Relaxed structures from a DFT study of the 180° domain wall on (10-10) in wurtzite Al0.833Sc0.083Y0.083N

They can include metastable forms and reference structures, such as a clean host or a free molecule. Learned potentials proposed many of the starting structures, and made any amorphous part.

The alloy with the wall at one place (Al90N108Sc9Y9), relaxed in r2SCAN+rVV10:
216
Lattice="10.0918 0 0 0 9.6034 0 0.049 1.5694 24.9823" pbc="T T T"
N 7.913 2.583 0.845
N 7.923 8.437 0.825
N 2.695 2.347 0.935
Al 9.812 2.411 0.937
Sc 10.028 8.626 0.916
N 2.58 8.68 0.935
Al 4.62 2.337 0.972
Al 4.763 5.507 0.97
Al 4.58 8.698 0.984
N 2.865 5.531 1.07
Al 9.803 5.497 1.069
N 7.899 5.54 1.202
N 5.063 0.719 1.821
Y 7.306 0.676 1.756
Al 2.14 0.752 1.814
Al 2.18 3.944 1.828
N 5.304 7.122 1.844
N 0.218 0.849 1.901
N 0.31 3.922 1.879
N 5.33 3.895 1.863
Al 7.264 3.978 1.89
Al 7.26 7.09 1.919
N 0.371 6.945 2.037
Al 2.233 7.056 1.961
N 2.699 0.575 3.582
Al 4.574 0.658 3.635
N 2.776 4.035 3.579
N 7.92 4.05 3.643
Al 9.806 3.932 3.715
Al 4.641 3.971 3.656
Al 4.744 7.095 3.681
N 8.002 0.519 3.813
Al 9.848 0.7 3.771
N 2.833 7.112 3.779
N 7.864 7.102 3.752
Al 9.78 7.066 3.783
N 5.397 8.725 4.407
N 4.877 2.311 4.62
Al 2.204 5.485 4.587
N 5.355 5.5 4.592
Al 7.273 5.524 4.596
Al 7.295 8.646 4.627
Al 2.181 8.71 4.6
N 0.194 2.333 4.678
Sc 2.357 2.321 4.671
Y 7.185 2.302 4.703
N 0.29 5.494 4.692
N 0.277 8.667 4.678
N 2.906 5.229 6.318
N 2.856 8.956 6.344
Al 4.785 5.398 6.435
N 7.802 5.443 6.428
Sc 4.926 8.754 6.414
Al 9.823 2.33 6.533
Al 4.641 2.352 6.55
Al 9.718 5.47 6.479
N 7.714 8.679 6.53
Al 9.687 8.695 6.486
N 2.78 2.293 6.728
N 7.973 2.353 6.694
Y 2.302 7.076 7.346
N 0.238 0.671 7.389
Al 2.138 0.71 7.425
Al 7.337 0.783 7.441
N 5.461 0.88 7.351
N 0.298 3.938 7.433
Al 2.205 3.89 7.444
N 5.362 3.886 7.412
Al 7.242 6.983 7.399
N 0.079 7.092 7.379
Al 7.276 3.901 7.45
N 5.26 6.947 7.481
N 7.882 6.835 9.147
Al 9.835 0.752 9.238
N 7.938 0.901 9.187
N 2.821 3.942 9.245
N 7.874 3.895 9.217
Al 9.775 3.911 9.245
Al 9.757 7.001 9.225
N 2.591 0.663 9.282
Sc 4.696 0.736 9.267
Al 4.743 3.935 9.252
Al 4.716 7.028 9.345
N 2.819 7.068 9.467
Al 2.178 2.355 10.13
Al 7.294 2.377 10.14
Al 7.254 5.38 10.126
N 0.278 2.34 10.172
N 5.392 2.434 10.212
N 0.326 5.471 10.155
Al 2.216 5.47 10.23
N 5.328 5.469 10.225
N 5.209 8.604 10.244
N 0.138 8.663 10.182
Al 2.12 8.657 10.21
Y 7.422 8.69 10.213
N 7.977 5.25 11.838
N 2.877 2.453 11.865
N 7.845 2.3 11.954
Al 9.763 2.309 11.997
Al 4.767 2.383 11.983
Al 9.843 5.424 11.972
Al 4.657 5.473 12.026
N 2.726 8.615 11.977
Al 4.631 8.659 12.028
N 2.75 5.467 12.058
Al 9.845 8.733 12.114
N 7.985 8.869 12.311
Al 7.298 3.845 12.873
N 0.288 3.865 12.938
Al 2.192 3.874 12.893
N 5.379 3.928 12.915
N 0.245 7.054 12.939
Al 2.19 7.079 12.918
N 5.085 7.08 12.95
N 5.237 10.325 12.913
N 0.281 10.362 12.923
Sc 2.332 10.373 12.937
Al 7.245 0.828 12.955
Y 7.305 6.947 13.005
N 2.866 3.722 14.642
N 7.945 1.039 14.673
Al 4.739 3.846 14.693
N 7.845 3.944 14.715
N 2.735 7.24 14.731
Al 9.82 10.429 14.737
Al 9.79 3.906 14.784
Al 9.905 7.01 14.835
Al 4.628 7.158 14.777
Al 4.707 10.314 14.8
N 2.831 10.309 14.945
N 8.059 6.816 15.01
N 5.28 2.306 15.623
Al 7.204 2.43 15.602
N 5.165 5.476 15.618
N 5.215 8.719 15.637
N 0.34 2.335 15.663
Al 2.263 2.298 15.687
N 0.362 5.437 15.686
Sc 2.457 5.445 15.708
Al 7.204 5.387 15.723
N 0.19 8.748 15.686
Al 2.208 8.747 15.696
Y 7.5 8.754 15.695
N 7.216 2.485 17.448
Al 5.239 8.689 17.541
Al 0.436 2.321 17.553
N 2.363 2.338 17.599
Al 5.33 2.338 17.553
N 7.182 5.378 17.579
Al 0.416 5.457 17.573
Al 5.29 5.457 17.55
Al 0.455 8.72 17.627
N 2.344 8.714 17.599
N 2.289 5.434 17.779
N 7.107 8.588 17.797
N 4.648 7.063 18.239
N 9.774 3.885 18.311
Al 7.877 3.896 18.416
N 4.798 3.887 18.534
Sc 7.975 6.989 18.547
Al 2.795 7.086 18.493
N 10.068 7.091 18.497
Al 2.88 10.334 18.495
N 4.821 10.328 18.523
N 10.1 10.326 18.499
Al 2.915 3.866 18.567
Y 7.879 10.399 18.593
N 7.411 3.84 20.308
Sc 0.266 3.878 20.319
N 2.325 10.348 20.337
N 2.339 3.828 20.36
Al 5.427 3.836 20.374
Al 0.418 7.115 20.388
N 2.391 7.106 20.41
Y 5.282 7.124 20.359
Al 0.434 10.297 20.372
Al 5.351 10.361 20.45
N 7.493 7.083 20.557
N 7.222 10.328 20.634
N 9.904 8.707 21.233
N 9.797 2.173 21.314
Al 2.928 2.296 21.295
N 4.835 2.321 21.34
Al 2.87 5.391 21.275
Al 7.962 5.433 21.286
Al 7.964 8.742 21.327
Al 2.85 8.795 21.28
Al 7.891 2.278 21.403
N 4.74 5.268 21.37
N 9.872 5.603 21.36
N 4.694 8.925 21.425
N 7.254 5.195 22.969
N 2.26 8.84 23.043
N 7.265 8.892 23.035
Al 0.399 2.278 23.08
N 2.299 2.286 23.107
N 2.285 5.339 23.055
Al 5.386 5.343 23.125
Al 0.416 5.468 23.145
Al 0.397 8.714 23.065
Al 5.416 2.286 23.196
N 7.333 2.285 23.244
Al 5.393 8.811 23.161
N 9.901 10.293 23.841
Al 2.873 3.842 24.001
Al 7.998 3.867 23.984
N 9.931 3.865 23.979
Y 7.755 7.047 24.033
Sc 2.753 7.1 24.013
N 5.043 7.07 24.021
Al 2.855 10.326 23.987
Al 8.003 10.28 23.965
N 4.79 3.843 24.073
N 0.06 7.106 24.109
N 4.769 10.326 24.091
